Relaxed structures from a DFT study of gaseous IrMeF; name: fluoro(methyl)iridium

They can include metastable forms and fragments. An ion may have rearranged or come apart. Learned potentials proposed many of the starting structures.

The neutral form of IrMeF (1 C, 1 F, 3 H and 1 Ir atoms, doublet), relaxed in ωB97X-D3(BJ):
6
pbc="F F F"
Ir 0.595 -0.192 0.982
C -0.309 0.221 -0.633
H -1.304 0.671 -0.641
H -0.071 -0.277 -1.575
H 0.492 1.09 -0.457
F 0.598 -1.513 2.324

The cation of IrMeF (1 C, 1 F, 3 H and 1 Ir atoms, charge +1, singlet), relaxed in ωB97X-D3(BJ):
6
pbc="F F F"
Ir 0.49 -0.249 0.534
C -0.794 -0.173 -0.59
H -1.741 -0.055 -1.114
H 0.222 -0.522 -1.221
H 0.853 1.192 0.114
F 0.97 -0.194 2.276

The anion of IrMeF (1 C, 1 F, 3 H and 1 Ir atoms, charge -1, singlet), relaxed in ωB97X-D3(BJ):
6
pbc="F F F"
Ir 0.205 -0.365 0.739
C -0.131 0.137 -0.983
H -0.543 1.078 -1.386
H 0.084 -0.554 -1.825
H -0.339 1.043 1.021
F 0.725 -1.339 2.435
